Relaxed crystal structures

NaAg3HfS4 (P-43m), relaxed in HSE06:
{"group": "P-43m", "cell": {"a": 6.153}, "sites": [["Na", "1a", 0, 0, 0], ["Ag", "3c", 0, 0.5, 0.5], ["Hf", "1b", 0.5, 0.5, 0.5], ["S", "4e", 0.2737, 0.2737, 0.2737]]}

NaAg3HfS4 (P-43m), relaxed in r2SCAN:
{"group": "P-43m", "cell": {"a": 6.108}, "sites": [["Na", "1a", 0, 0, 0], ["Ag", "3c", 0, 0.5, 0.5], ["Hf", "1b", 0.5, 0.5, 0.5], ["S", "4e", 0.2717, 0.2717, 0.2717]]}

AgAsS (Pnma), relaxed in HSE06:
{"group": "Pnma", "cell": {"a": 12.111, "b": 3.863, "c": 6.071}, "sites": [["Ag", "4c", 0.165, 0.25, 0.0637], ["As", "4c", 0.0096, 0.25, 0.3665], ["S", "4c", 0.3436, 0.25, 0.2856]]}

Ag2BeSiS4 (I-4), relaxed in HSE06:
{"group": "I-4", "cell": {"a": 5.631, "c": 9.679}, "sites": [["Ag", "2a", 0, 0, 0], ["Ag", "2c", 0, 0.5, 0.25], ["Be", "2b", 0, 0, 0.5], ["Si", "2d", 0, 0.5, 0.75], ["S", "8g", 0.1841, 0.25, 0.6232]]}

Ag2MgSiS4 (I-4), relaxed in HSE06:
{"group": "I-4", "cell": {"a": 5.727, "c": 10.656}, "sites": [["Ag", "2a", 0, 0, 0], ["Ag", "2c", 0, 0.5, 0.25], ["Mg", "2b", 0, 0, 0.5], ["Si", "2d", 0, 0.5, 0.75], ["S", "8g", 0.2071, 0.2764, 0.635]]}
